Relaxed point defects in LaSiSbO6 (P-6c2)

Each is one defect in a periodic cell, named by the atoms that it adds and removes. Nearby atoms may have rearranged, and its site needn't be the most stable one. Unless it was free, the lattice is the bulk crystal's, which may come from another functional.

Si in place of one La atom (La7O48Sb8Si9, charge +1), loosely relaxed in r2SCAN:
72
Lattice="10.012 0 0 5.006 8.6707 0 0 0 10.4672" pbc="T T T"
Si 5.027 2.852 0.02
Si 12.512 7.224 0.021
Sb 7.534 1.414 0.084
Sb 2.432 1.536 0.269
O 9.203 4.371 0.893
O 6.639 6.08 0.91
O 8.832 7.136 0.918
O 6.505 2.761 1.049
O 11.515 6.112 1.046
O 4.189 1.649 1.121
O 4.481 4.188 1.053
O 13.856 6.885 1.09
O 11.895 8.557 1.07
O 9.231 1.918 1.256
O 11.317 3.04 1.296
O 1.523 0.645 1.805
Si 10.539 1.816 2.482
La 7.449 4.427 2.592
La 2.801 4.834 2.609
La 10.002 8.528 2.606
O 1.505 2.604 3.834
O 9.397 1.686 3.853
O 6.577 2.71 4.123
O 9.436 4.191 4.127
O 13.883 6.832 4.114
O 11.898 8.47 4.144
O 4.304 1.556 4.184
O 4.49 4.121 4.171
O 11.59 6.016 4.194
O 8.965 7.029 4.225
O 6.94 8.451 4.239
O 6.696 5.923 4.262
Sb 2.609 1.313 5.145
Sb 7.604 1.336 5.06
Si 10.097 2.88 5.12
Si 5.101 2.813 5.194
Sb 5.005 5.736 5.238
Si 12.537 7.14 5.21
Sb 9.998 5.747 5.264
Si 7.488 7.163 5.264
O 10.958 1.701 6.114
O 8.661 2.618 6.092
O 13.28 8.5 6.149
O 6.012 1.648 6.242
O 3.598 2.655 6.213
O 10.738 4.15 6.167
O 5.637 4.152 6.28
O 8.347 5.914 6.31
O 13.348 5.933 6.305
O 6.026 7.04 6.32
O 11.068 7.083 6.299
O 8.135 8.49 6.373
La 5.016 0.049 7.812
La 0.065 0.063 7.817
La 7.459 4.176 7.772
La 2.564 4.253 7.828
O 8.37 6.064 9.193
O 5.962 7.055 9.314
O 5.584 4.194 9.372
O 10.621 4.284 9.39
O 13.263 5.98 9.384
O 11.042 7.205 9.399
O 5.874 1.661 9.452
O 8.546 2.695 9.451
O 13.254 8.563 9.517
O 10.853 1.798 9.622
O 3.488 2.731 9.553
O 7.811 8.618 9.664
Si 7.464 7.053 10.235
Sb 4.934 5.764 10.412
Sb 9.972 5.875 10.37
Si 9.945 3.053 10.452

Si in place of one La atom (La7O48Sb8Si9, charge +2, atomic moments summing to 0.9 μB), loosely relaxed in r2SCAN:
72
Lattice="10.012 0 0 5.006 8.6707 0 0 0 10.4672" pbc="T T T"
Si 5.031 2.845 0.02
Si 12.524 7.213 0.008
Sb 7.544 1.407 0.081
Sb 2.438 1.528 0.296
O 9.206 4.355 0.881
O 6.649 6.09 0.9
O 8.852 7.121 0.918
O 11.532 6.101 1.037
O 4.196 1.644 1.139
O 6.51 2.745 1.052
O 4.497 4.185 1.055
O 13.873 6.889 1.066
O 11.914 8.543 1.059
O 9.245 1.903 1.261
O 11.316 3.03 1.305
O 1.53 0.661 1.888
Si 10.515 1.833 2.485
La 7.446 4.419 2.576
La 2.787 4.802 2.6
La 10.056 8.521 2.582
O 9.393 1.72 3.841
O 1.513 2.61 3.831
O 6.561 2.7 4.116
O 9.438 4.223 4.115
O 13.893 6.84 4.111
O 11.915 8.48 4.144
O 4.278 1.536 4.181
O 4.484 4.108 4.17
O 11.584 6.05 4.171
O 8.92 7.088 4.238
O 6.706 5.91 4.282
O 6.766 8.417 4.306
Sb 7.602 1.347 5.068
Si 10.079 2.905 5.11
Sb 2.604 1.374 5.153
Si 5.108 2.812 5.199
Sb 4.992 5.722 5.229
Si 12.542 7.156 5.211
Sb 10.005 5.766 5.254
Si 7.499 7.114 5.313
O 10.934 1.69 6.083
O 8.655 2.644 6.082
O 6.003 1.648 6.242
O 3.607 2.67 6.224
O 10.742 4.16 6.152
O 13.28 8.509 6.156
O 5.646 4.163 6.281
O 8.364 5.927 6.329
O 13.342 5.937 6.296
O 6.023 7.067 6.299
O 11.068 7.095 6.29
O 8.095 8.512 6.327
La 5.019 0.048 7.816
La 7.453 4.174 7.793
La 2.561 4.257 7.842
La 0.049 0.074 7.851
O 8.385 6.069 9.185
O 5.982 7.027 9.278
O 8.558 2.68 9.446
O 5.593 4.178 9.371
O 10.628 4.272 9.385
O 13.276 5.974 9.371
O 11.05 7.198 9.386
O 5.878 1.647 9.453
O 13.253 8.559 9.5
O 10.858 1.778 9.645
O 3.488 2.716 9.565
O 7.802 8.613 9.691
Si 7.48 7.046 10.228
Si 9.951 3.044 10.447
Sb 4.948 5.757 10.399
Sb 9.985 5.865 10.364

Si in place of one Sb atom (La8O48Sb7Si9, charge -1), loosely relaxed in r2SCAN:
72
Lattice="10.012 0 0 5.006 8.6707 0 0 0 10.4672" pbc="T T T"
Sb 7.509 1.454 -0.001
Sb 5.017 5.771 -0.001
Si 12.515 7.221 -0.001
O 1.912 0.038 0.985
O 4.015 1.633 0.984
O 9.183 1.678 1.047
O 1.58 2.657 0.985
O 4.375 4.21 1.047
O 11.668 6.013 1.041
O 8.971 7.11 1.045
O 13.985 7.092 1.043
O 11.894 8.559 1.044
O 6.417 2.72 1.061
O 9.448 4.194 1.062
O 6.661 6.082 1.059
La 0.078 0.013 2.555
La 4.957 0.055 2.552
La 2.482 4.261 2.552
La 7.505 4.336 2.597
O 4.156 1.695 4.183
O 9.169 1.683 4.188
O 11.469 2.749 4.183
O 6.478 2.761 4.186
O 4.384 4.22 4.186
O 9.384 4.226 4.185
O 6.663 6.011 4.187
O 11.681 6.002 4.186
O 8.973 7.096 4.186
O 13.988 7.111 4.185
O 6.901 8.556 4.183
O 11.874 8.554 4.186
Sb 2.503 1.443 5.233
Sb 7.508 1.425 5.234
Si 5.014 2.893 5.233
Si 10.002 2.892 5.233
Sb 4.99 5.786 5.233
Sb 10.025 5.786 5.233
Si 7.509 7.214 5.233
Si 12.515 7.222 5.233
O 5.847 1.683 6.28
O 10.861 1.695 6.283
O 3.548 2.75 6.282
O 8.538 2.762 6.279
O 5.634 4.227 6.28
O 10.632 4.219 6.279
O 8.354 6.01 6.28
O 13.347 6.002 6.28
O 6.044 7.096 6.278
O 11.042 7.11 6.28
O 8.117 8.556 6.284
O 13.153 8.554 6.28
La 4.935 0.011 7.912
La 0.047 0.052 7.912
La 2.523 4.265 7.913
La 7.511 4.336 7.871
O 5.836 1.679 9.419
O 8.6 2.723 9.408
O 5.57 4.193 9.405
O 10.642 4.212 9.417
O 13.363 6.015 9.423
O 8.358 6.085 9.403
O 6.046 7.11 9.418
O 11.046 7.094 9.425
O 13.137 8.56 9.424
O 3.091 0.039 9.477
O 0.989 1.634 9.479
O 3.424 2.658 9.478
Si 2.502 1.444 10.465
Si 4.885 2.819 10.465
Si 10.128 2.819 10.466
Sb 10 5.771 10.465
Si 7.509 7.362 10.465

Sb in place of one O atom (La8O47Sb9Si8, charge +1), loosely relaxed in r2SCAN:
72
Lattice="10.012 0 0 5.006 8.6707 0 0 0 10.4672" pbc="T T T"
Si 12.461 7.195 0.031
Si 7.531 7.291 0.003
Sb 9.928 5.71 0.293
O 11.539 2.838 0.699
O 9.328 1.751 0.786
O 6.571 2.814 0.85
O 1.858 0.022 0.963
O 4.257 1.779 0.997
O 4.523 4.291 1.019
O 14.011 7.165 0.971
O 6.587 6.202 1.062
O 8.939 7.288 1.091
O 11.941 8.625 1.053
O 11.768 6.055 1.161
Sb 9.436 3.636 2.312
La 5.006 0.049 2.633
La 2.537 4.277 2.587
La 6.491 4.414 2.618
La 5.058 8.593 2.606
O 4.091 1.742 4.176
O 9.191 1.667 4.181
O 6.411 2.634 4.16
O 4.479 4.246 4.172
O 11.662 5.933 4.217
O 6.661 6.119 4.242
O 13.995 7.022 4.183
O 8.996 7.165 4.243
O 11.909 8.486 4.153
O 6.869 8.612 4.221
O 11.45 2.861 4.301
O 9.222 4.248 4.352
Sb 7.494 1.386 5.204
Si 12.523 7.168 5.202
Sb 2.48 1.499 5.279
Si 5.009 2.847 5.282
Sb 5.035 5.784 5.328
Sb 9.996 5.816 5.267
Si 7.524 7.298 5.274
Si 9.975 2.881 5.35
O 13.138 8.506 6.228
O 5.825 1.607 6.257
O 10.829 1.694 6.321
O 8.498 2.682 6.29
O 3.55 2.825 6.291
O 5.709 4.19 6.267
O 13.373 5.991 6.309
O 8.368 6.116 6.342
O 6.053 7.118 6.339
O 11.102 7.055 6.304
O 8.12 8.622 6.314
O 10.509 4.242 6.374
La 14.953 8.632 7.788
La 7.618 4.391 7.856
La 12.447 4.359 7.861
La 10.072 8.574 7.867
O 1.098 1.632 9.09
O 8.648 2.529 9.138
O 5.891 1.712 9.304
O 3.642 2.822 9.339
O 5.68 4.31 9.343
O 13.034 8.476 9.344
O 10.426 4.21 9.366
O 13.319 5.989 9.416
O 6.072 7.179 9.355
O 8.229 8.547 9.395
O 8.316 6.008 9.554
O 10.965 6.977 9.57
Si 10.175 2.669 9.978
Si 5.093 2.941 10.327
Sb 7.531 1.409 10.35
Sb 2.659 1.461 10.371
Sb 5.019 5.874 10.353

Sb in place of one O atom (La8O47Sb9Si8, charge +3), loosely relaxed in r2SCAN:
72
Lattice="10.012 0 0 5.006 8.6707 0 0 0 10.4672" pbc="T T T"
Si 12.397 7.108 0.024
Si 7.52 7.355 0.014
Sb 9.828 5.663 0.307
O 9.317 1.635 0.822
O 6.68 2.78 0.926
O 11.403 2.891 0.927
O 1.877 0.084 1.022
O 13.918 7.005 1.05
O 11.896 8.537 1.047
O 4.279 1.814 1.076
O 4.698 4.3 1.117
O 6.543 6.292 1.13
O 8.912 7.291 1.094
O 11.673 6.002 1.185
Sb 9.857 3.013 2.533
La 5.012 0.02 2.618
La 2.852 4.662 2.628
La 5.176 8.224 2.618
La 6.866 4.446 2.661
O 9.226 1.627 4.132
O 4.144 1.782 4.131
O 6.503 2.622 4.145
O 11.377 2.92 4.06
O 4.685 4.266 4.119
O 13.911 6.864 4.15
O 11.601 5.909 4.234
O 6.595 6.225 4.195
O 8.96 7.163 4.227
O 11.895 8.432 4.169
O 6.907 8.668 4.198
O 9.171 4.197 4.288
Sb 7.477 1.312 5.209
Sb 2.546 1.538 5.21
Si 5.075 2.868 5.241
Sb 9.927 5.813 5.25
Si 12.487 7.113 5.236
Si 7.51 7.351 5.278
Si 9.926 2.904 5.39
Sb 5.049 5.779 5.372
O 5.816 1.605 6.243
O 10.91 1.778 6.235
O 3.546 2.925 6.184
O 13.184 8.45 6.205
O 8.509 2.585 6.3
O 5.768 4.191 6.276
O 10.461 4.246 6.34
O 13.359 5.94 6.317
O 8.299 6.11 6.313
O 11.065 7.02 6.315
O 6.021 7.19 6.318
O 8.127 8.668 6.298
La 9.957 0.03 7.813
La 7.643 4.37 7.894
La 12.403 4.358 7.896
La 10.046 8.54 7.914
O 1.141 1.696 9.188
O 8.621 2.436 9.164
O 5.853 1.706 9.378
O 10.374 4.172 9.358
O 5.739 4.298 9.395
O 6.012 7.257 9.418
O 13.023 8.398 9.361
O 8.208 8.624 9.436
O 3.615 2.936 9.495
O 13.306 5.91 9.457
O 8.231 6.051 9.544
O 10.922 6.893 9.561
Si 10.099 2.661 10.013
Sb 7.499 1.317 10.375
Si 5.142 2.958 10.429
Sb 5.03 5.859 10.364
Sb 2.674 1.526 10.465

Sb in place of one O atom (La8O47Sb9Si8, charge +5), loosely relaxed in r2SCAN:
72
Lattice="10.012 0 0 5.006 8.6707 0 0 0 10.4672" pbc="T T T"
Si 7.438 7.302 0.034
Sb 2.712 1.475 0.051
O 6.696 2.823 0.89
O 4.367 1.735 1.039
O 9.307 1.69 0.966
O 11.525 6.021 1.015
O 11.88 8.529 0.987
O 1.949 0.006 1.082
O 11.455 2.79 1.061
O 4.648 4.257 1.066
O 6.481 6.251 1.107
O 13.845 6.897 1.078
O 8.885 7.01 1.143
Sb 9.898 3.114 2.621
La 2.829 4.787 2.593
La 5.133 8.245 2.601
La 10.012 8.651 2.628
La 6.832 4.459 2.658
O 9.249 1.729 3.975
O 11.375 3.001 4.041
O 4.14 1.748 4.103
O 6.496 2.638 4.092
O 4.634 4.255 4.081
O 13.857 6.839 4.094
O 11.917 8.472 4.093
O 1.813 0.019 4.187
O 11.515 5.971 4.207
O 6.54 6.239 4.177
O 8.891 7.202 4.245
O 9.171 4.224 4.359
Sb 7.491 1.337 5.137
Sb 2.518 1.551 5.151
Si 5.06 2.872 5.175
Si 12.454 7.145 5.203
Sb 4.992 5.779 5.343
Sb 9.885 5.891 5.295
Si 7.434 7.356 5.276
Si 9.94 3.008 5.449
O 13.223 8.481 6.119
O 5.845 1.649 6.186
O 10.921 1.863 6.221
O 3.551 2.895 6.151
O 5.724 4.195 6.233
O 3.016 0.024 6.293
O 8.518 2.568 6.267
O 13.294 5.937 6.276
O 8.237 6.126 6.329
O 11.035 7.147 6.277
O 5.955 7.181 6.303
O 10.436 4.332 6.427
La 4.954 0.073 7.771
La 9.993 0.077 7.779
La 7.543 4.275 7.817
La 12.484 4.285 7.84
O 8.71 2.451 9.225
O 1.16 1.721 9.269
O 5.93 1.733 9.32
O 5.695 4.285 9.339
O 11.038 7.1 9.323
O 13.285 5.928 9.404
O 6 7.238 9.425
O 13.209 8.447 9.432
O 3.633 2.846 9.469
O 8.203 5.965 9.522
O 8.247 8.531 9.512
O 10.366 4.208 9.674
Si 10.13 2.621 10.165
Sb 4.994 5.816 10.325
Sb 7.528 1.353 10.385
Si 5.157 2.933 10.402
Sb 9.934 5.96 10.384
Si 12.481 7.18 10.425

Sb in place of one O atom (La8O47Sb9Si8, charge +7), loosely relaxed in r2SCAN:
72
Lattice="10.012 0 0 5.006 8.6707 0 0 0 10.4672" pbc="T T T"
Si 7.464 7.305 0.033
Si 12.51 7.276 0.017
Sb 2.637 1.468 0.176
O 6.599 2.933 0.789
O 9.186 2.428 0.967
O 11.54 6.117 1.027
O 11.909 8.64 1.031
O 4.346 1.752 1.062
O 4.596 4.292 1.056
O 6.523 6.196 1.083
O 13.857 6.929 1.109
O 8.887 7.057 1.12
O 6.94 8.638 1.153
O 1.695 2.728 1.729
La 5.009 0.005 2.629
La 6.951 4.412 2.626
La 2.829 4.804 2.58
La 5.273 7.984 2.683
Sb 10.083 2.742 2.757
O 9.351 4.401 3.271
O 9.031 1.312 3.462
O 6.478 2.527 3.982
O 4.598 4.153 4.097
O 6.492 6.228 4.125
O 13.84 6.758 4.126
O 11.865 8.343 4.125
O 4.115 1.643 4.202
O 8.861 7.214 4.225
O 11.588 5.847 4.292
O 1.713 0.005 4.44
O 11.173 2.766 4.468
Sb 7.555 1.262 4.993
Si 5.11 2.784 5.157
Sb 9.929 5.932 5.223
Sb 4.981 5.678 5.321
Si 12.489 7.113 5.253
Si 7.408 7.246 5.298
Sb 2.616 1.411 5.398
O 8.667 2.643 5.889
Si 10.25 2.914 5.885
O 8.23 5.894 6.135
O 13.306 8.488 6.079
O 5.998 1.62 6.16
O 5.771 4.111 6.166
O 3.661 2.786 6.288
O 13.348 5.949 6.346
O 11.045 7.119 6.296
O 6.013 6.956 6.387
O 8.07 8.479 6.42
O 10.441 4.409 6.461
O 1.125 1.857 6.742
La 5.004 0.095 7.785
La 7.414 4.336 7.778
La 5.013 8.576 7.838
La 2.59 4.359 7.92
O 8.571 2.519 9.046
O 5.498 4.309 9.245
O 5.808 1.781 9.298
O 13.308 6.087 9.396
O 6.036 7.209 9.441
O 11.079 7.229 9.359
O 8.262 5.989 9.477
O 8.188 8.598 9.538
O 13.27 8.582 9.525
O 0.99 1.698 9.569
O 3.457 2.887 9.592
O 10.494 4.271 9.71
Si 9.897 2.791 9.962
Sb 7.406 1.446 10.35
Si 5.034 2.976 10.402
Sb 4.985 5.835 10.35
Sb 9.972 6.049 10.374

Sb in place of one O atom (La8O47Sb9Si8, charge -1), loosely relaxed in r2SCAN:
72
Lattice="10.012 0 0 5.006 8.6707 0 0 0 10.4672" pbc="T T T"
Sb 10.019 5.812 0.077
O 9.333 1.433 0.862
O 1.596 2.754 0.949
O 14.101 7.113 0.941
O 9.027 7.431 0.859
O 6.865 8.616 0.919
O 4.252 1.71 0.992
O 6.527 2.686 0.992
O 4.563 4.263 1.03
O 11.873 6.015 0.981
O 6.724 6.116 0.952
O 11.962 8.526 1.031
Sb 9.435 4.19 2.033
La 2.517 4.357 2.589
La 6.545 4.393 2.65
La 5.027 8.624 2.586
La 10.003 8.666 2.591
O 4.12 1.751 4.149
O 6.443 2.645 4.234
O 4.486 4.251 4.19
O 11.59 5.936 4.208
O 6.59 6.159 4.227
O 13.91 7.014 4.186
O 8.944 7.144 4.208
O 11.844 8.487 4.195
O 6.872 8.641 4.167
O 9.171 1.587 4.285
O 11.384 2.862 4.25
O 9.023 4.116 4.558
Sb 2.479 1.531 5.209
Sb 9.896 5.735 5.22
Si 12.439 7.137 5.23
Si 7.486 7.324 5.249
Sb 7.484 1.341 5.272
Si 5.016 2.872 5.284
Sb 4.984 5.816 5.338
Si 9.925 2.853 5.362
O 5.798 1.629 6.296
O 10.896 1.728 6.336
O 3.544 2.83 6.258
O 5.695 4.229 6.291
O 13.295 5.936 6.284
O 8.291 6.143 6.323
O 10.992 7.014 6.274
O 5.984 7.205 6.299
O 13.064 8.437 6.298
O 8.108 8.65 6.254
O 10.497 4.229 6.399
O 8.532 2.502 6.477
La 9.988 0.084 7.838
La 7.657 4.354 7.843
La 10.032 8.583 7.835
La 12.428 4.304 7.876
O 10.996 1.769 9.28
O 13.443 5.995 9.327
O 8.406 6.117 9.348
O 6.09 7.135 9.289
O 13.12 8.509 9.341
O 8.11 8.633 9.256
O 5.924 1.65 9.362
O 8.6 2.704 9.396
O 3.661 2.818 9.375
O 5.778 4.215 9.385
O 10.587 4.234 9.369
O 11.104 7.027 9.406
Sb 5.097 5.811 10.332
Sb 7.575 1.386 10.439
Sb 2.612 1.468 10.391
Si 10.103 2.827 10.364
Si 5.112 2.87 10.381
Si 12.581 7.187 10.416
Si 7.556 7.308 10.359

Sb in place of one O atom (La8O47Sb9Si8, charge -3), loosely relaxed in r2SCAN:
72
Lattice="10.012 0 0 5.006 8.6707 0 0 0 10.4672" pbc="T T T"
Sb 9.956 5.733 0.225
O 9.453 1.243 0.573
O 1.693 2.893 0.755
O 1.839 0.045 0.925
O 6.578 2.685 0.947
O 4.286 1.729 0.993
O 6.702 6.171 1.026
O 14.108 7.141 0.964
O 8.929 7.478 1
O 4.619 4.25 1.058
O 11.959 5.998 1.111
O 11.978 8.532 1.066
Sb 9.437 3.635 2.073
La 5.005 0.01 2.592
La 9.997 0.095 2.561
La 2.503 4.312 2.575
La 6.688 4.386 2.675
O 4.114 1.743 4.19
O 4.502 4.245 4.214
O 11.599 5.931 4.205
O 13.928 7.034 4.235
O 8.947 7.146 4.222
O 11.853 8.484 4.234
O 6.863 8.633 4.215
O 6.44 2.629 4.276
O 11.398 2.839 4.316
O 6.62 6.137 4.284
O 9.198 1.517 4.429
O 9.019 4.109 4.561
Sb 9.901 5.722 5.208
Sb 7.472 1.336 5.337
Sb 2.482 1.517 5.274
Si 5.016 2.874 5.322
Si 12.45 7.125 5.251
Si 7.489 7.321 5.285
Si 9.924 2.842 5.409
Sb 4.992 5.806 5.362
O 5.778 1.609 6.336
O 3.547 2.839 6.296
O 5.712 4.223 6.324
O 13.293 5.917 6.307
O 8.322 6.149 6.344
O 10.997 6.983 6.277
O 5.988 7.193 6.347
O 8.124 8.633 6.299
O 10.898 1.731 6.402
O 10.511 4.23 6.384
O 13.026 8.421 6.363
O 8.516 2.539 6.5
La 9.953 0.088 7.898
La 12.382 4.303 7.938
La 7.739 4.403 7.918
La 10.095 8.491 7.915
O 1.1 1.782 9.152
O 8.591 2.537 9.21
O 10.425 4.179 9.159
O 3.744 2.833 9.342
O 13.08 8.43 9.324
O 8.16 8.627 9.295
O 5.931 1.63 9.36
O 5.833 4.254 9.416
O 3.429 5.929 9.392
O 8.271 6.155 9.396
O 11.134 7.021 9.443
O 6.03 7.213 9.37
Si 10.099 2.804 10.171
Sb 7.598 1.336 10.4
Sb 2.663 1.5 10.354
Si 5.163 2.885 10.377
Sb 5.101 5.826 10.389
Si 7.536 7.348 10.423
Si 12.557 7.14 10.456

Sb in place of one O atom (La8O47Sb9Si8, charge +2, atomic moments summing to 0.6 μB), loosely relaxed in r2SCAN:
72
Lattice="10.012 0 0 5.006 8.6707 0 0 0 10.4672" pbc="T T T"
Si 12.434 7.158 0.009
Si 7.536 7.323 0.017
Sb 9.9 5.691 0.268
O 9.306 1.688 0.773
O 11.443 2.873 0.764
O 6.614 2.799 0.878
O 1.881 0.053 0.997
O 4.24 1.823 1.038
O 13.97 7.139 0.973
O 11.898 8.583 1.024
O 4.592 4.315 1.073
O 6.562 6.257 1.096
O 8.939 7.262 1.104
O 11.743 6.005 1.151
Sb 9.502 3.358 2.377
La 5.004 0.051 2.63
La 2.661 4.387 2.617
La 6.617 4.437 2.638
La 5.095 8.455 2.609
O 9.202 1.672 4.143
O 6.436 2.631 4.148
O 4.556 4.265 4.138
O 11.915 8.479 4.148
O 4.102 1.766 4.163
O 11.432 2.881 4.241
O 11.655 5.934 4.207
O 6.652 6.154 4.237
O 13.983 6.981 4.171
O 8.989 7.183 4.24
O 6.877 8.629 4.225
O 9.22 4.249 4.281
Sb 7.494 1.371 5.201
Sb 9.979 5.825 5.245
Si 12.522 7.161 5.203
Sb 2.495 1.52 5.258
Si 5.03 2.852 5.27
Si 9.971 2.896 5.348
Sb 5.044 5.79 5.342
Si 7.526 7.322 5.283
O 13.168 8.5 6.208
O 5.827 1.608 6.251
O 10.845 1.724 6.296
O 8.5 2.681 6.264
O 3.548 2.866 6.257
O 5.725 4.191 6.264
O 10.5 4.253 6.337
O 13.371 5.982 6.304
O 8.361 6.119 6.33
O 6.053 7.135 6.344
O 11.098 7.052 6.29
O 8.12 8.647 6.315
La 14.955 8.652 7.789
La 7.627 4.391 7.857
La 12.427 4.372 7.862
La 10.059 8.557 7.874
O 1.114 1.65 9.107
O 8.616 2.493 9.127
O 5.843 1.716 9.331
O 10.385 4.195 9.329
O 13.001 8.449 9.318
O 3.61 2.893 9.413
O 5.701 4.314 9.373
O 13.321 5.963 9.42
O 6.062 7.219 9.38
O 8.236 8.587 9.429
O 10.949 6.934 9.547
O 8.276 6.015 9.562
Si 10.129 2.66 9.955
Sb 7.494 1.368 10.334
Sb 2.646 1.502 10.404
Si 5.099 2.962 10.37
Sb 5.024 5.885 10.356

Sb in place of one O atom (La8O47Sb9Si8, charge +4, atomic moments summing to 0.7 μB), loosely relaxed in r2SCAN:
72
Lattice="10.012 0 0 5.006 8.6707 0 0 0 10.4672" pbc="T T T"
Sb 2.689 1.507 0.012
Si 7.471 7.342 0.012
Sb 9.865 5.781 0.135
O 9.309 1.686 0.895
O 6.686 2.814 0.895
O 1.892 0.062 1.038
O 4.321 1.778 1.045
O 11.425 2.857 0.981
O 11.889 8.548 1.021
O 4.673 4.283 1.086
O 11.59 6.026 1.121
O 6.5 6.287 1.11
O 13.866 6.948 1.064
O 8.881 7.203 1.105
La 5.01 0.006 2.616
Sb 9.877 3.072 2.574
La 6.835 4.461 2.646
La 2.85 4.746 2.611
La 5.148 8.235 2.601
O 9.232 1.685 4.012
O 11.374 2.967 4.042
O 4.139 1.77 4.106
O 6.496 2.634 4.107
O 4.667 4.264 4.096
O 13.883 6.843 4.109
O 11.908 8.453 4.119
O 1.854 0.011 4.186
O 11.556 5.942 4.217
O 6.569 6.236 4.182
O 8.926 7.189 4.232
O 9.168 4.218 4.317
Sb 7.483 1.33 5.155
Sb 2.532 1.547 5.172
Si 5.068 2.87 5.202
Si 12.472 7.132 5.209
Sb 9.905 5.858 5.269
Si 7.472 7.361 5.272
Si 9.936 2.969 5.406
Sb 5.023 5.784 5.352
O 13.213 8.472 6.14
O 5.83 1.623 6.204
O 10.91 1.824 6.212
O 3.547 2.916 6.156
O 3.072 0.017 6.289
O 8.514 2.579 6.265
O 5.746 4.195 6.25
O 13.329 5.947 6.291
O 8.267 6.124 6.317
O 11.054 7.091 6.289
O 5.989 7.191 6.305
O 10.449 4.295 6.375
La 9.968 0.061 7.788
La 10.006 8.632 7.847
La 7.59 4.33 7.852
La 12.44 4.332 7.863
O 1.146 1.702 9.217
O 8.662 2.449 9.187
O 5.89 1.729 9.338
O 5.705 4.303 9.356
O 13.277 5.922 9.432
O 5.992 7.257 9.414
O 13.097 8.424 9.387
O 3.618 2.901 9.476
O 10.401 4.186 9.456
O 8.202 6.02 9.526
O 10.944 6.986 9.468
O 8.209 8.591 9.452
Si 10.118 2.648 10.071
Sb 4.999 5.847 10.338
Sb 7.51 1.343 10.376
Si 5.147 2.954 10.405
Si 12.41 7.148 10.454

Sb in place of one O atom (La8O47Sb9Si8, charge +6, atomic moments summing to 0.8 μB), loosely relaxed in r2SCAN:
72
Lattice="10.012 0 0 5.006 8.6707 0 0 0 10.4672" pbc="T T T"
Si 7.494 7.301 0.045
Sb 2.667 1.482 0.216
O 6.663 2.933 0.784
O 9.221 2.137 0.88
O 4.637 4.293 1.048
O 11.576 6.06 0.98
O 11.896 8.591 0.991
O 4.406 1.755 1.067
O 6.547 6.19 1.075
O 13.88 6.928 1.081
O 8.923 6.973 1.14
O 7.008 8.609 1.183
O 1.749 2.654 1.715
La 2.855 4.782 2.561
La 10.006 8.664 2.623
La 6.888 4.436 2.665
La 5.221 8.111 2.661
Sb 10.028 2.947 2.759
O 9.043 1.44 3.509
O 9.112 4.411 3.918
O 6.473 2.536 3.995
O 4.617 4.17 4.077
O 6.471 6.276 4.128
O 13.826 6.771 4.088
O 11.873 8.376 4.082
O 4.105 1.665 4.196
O 11.527 5.879 4.206
O 8.824 7.289 4.251
O 1.664 0.047 4.456
O 11.183 2.821 4.479
Sb 7.57 1.272 4.993
Si 5.114 2.795 5.162
Sb 9.851 5.893 5.164
Si 12.436 7.101 5.198
Sb 4.959 5.709 5.307
Si 7.384 7.299 5.314
Sb 2.59 1.463 5.38
Si 10.223 2.96 5.879
O 8.666 2.566 6.016
O 5.777 4.142 6.15
O 13.271 8.454 6.062
O 5.993 1.624 6.158
O 8.201 5.986 6.19
O 10.998 7.115 6.225
O 3.669 2.819 6.276
O 13.287 5.902 6.283
O 5.958 6.999 6.383
O 8.02 8.549 6.442
O 10.392 4.439 6.5
O 1.134 1.923 6.742
La 7.456 4.318 7.748
La 5.005 0.07 7.768
La 5.007 8.618 7.812
La 2.57 4.331 7.91
O 8.606 2.456 8.98
O 5.559 4.305 9.245
O 5.847 1.764 9.298
O 11.093 7.152 9.31
O 13.344 6.049 9.372
O 6.056 7.246 9.446
O 1.071 1.668 9.509
O 8.274 5.987 9.458
O 13.255 8.538 9.48
O 3.506 2.88 9.592
O 8.257 8.593 9.59
O 10.471 4.194 9.752
Si 9.915 2.683 9.93
Sb 5.024 5.838 10.332
Sb 7.45 1.418 10.354
Si 5.087 2.969 10.394
Sb 9.985 5.998 10.352
Si 12.524 7.24 10.447

Sb in place of one La atom (La7O48Sb9Si8, charge +2), loosely relaxed in r2SCAN:
72
Lattice="10.012 0 0 5.006 8.6707 0 0 0 10.4672" pbc="T T T"
Si 5.005 2.887 0.012
Sb 2.48 1.418 0.109
Sb 7.539 1.433 0.109
Sb 4.999 5.808 0.105
O 9.459 4.2 1.041
O 11.659 6.083 1.04
O 8.923 7.042 1.043
O 4.173 1.662 1.077
O 6.482 2.778 1.076
O 11.503 2.808 1.059
O 4.363 4.221 1.075
O 6.698 5.966 1.055
O 11.836 8.551 1.059
O 9.226 1.459 1.263
O 14.141 7.255 1.251
O 6.664 8.613 1.261
La 7.58 4.319 2.619
La 12.491 4.396 2.617
La 9.969 8.61 2.618
Sb 5.01 8.665 2.615
O 14.163 7.254 3.947
O 9.223 1.456 3.958
O 6.669 8.623 3.957
O 4.174 1.665 4.147
O 6.484 2.775 4.147
O 4.368 4.223 4.144
O 11.502 2.813 4.169
O 9.456 4.198 4.188
O 6.707 5.969 4.171
O 11.657 6.083 4.191
O 8.927 7.046 4.189
O 11.836 8.545 4.171
Sb 2.483 1.422 5.115
Sb 7.538 1.431 5.116
Sb 5.004 5.808 5.113
Si 5.007 2.888 5.213
Si 10.121 2.934 5.247
Si 7.5 7.106 5.248
Sb 10.012 5.774 5.263
Si 12.413 7.29 5.253
O 8.619 2.716 6.122
O 13.362 6.1 6.117
O 8.063 8.516 6.122
O 10.874 1.664 6.216
O 6.022 7.091 6.213
O 13.142 8.577 6.217
O 5.916 1.721 6.253
O 3.542 2.686 6.251
O 10.7 4.237 6.302
O 5.563 4.26 6.251
O 8.337 5.952 6.303
O 11 7.138 6.306
La 10.012 0.001 7.844
La 4.958 0.112 7.845
La 7.432 4.231 7.842
La 2.632 4.317 7.842
O 5.916 1.721 9.44
O 3.54 2.681 9.44
O 10.704 4.236 9.396
O 5.561 4.257 9.437
O 8.337 5.949 9.395
O 11.004 7.145 9.399
O 10.871 1.663 9.476
O 6.023 7.086 9.472
O 13.142 8.58 9.474
O 8.616 2.723 9.571
O 13.358 6.096 9.564
O 8.064 8.512 9.572
Sb 10.015 5.777 10.432
Si 7.496 7.104 10.449
Si 10.119 2.932 10.45
Si 12.429 7.291 10.453
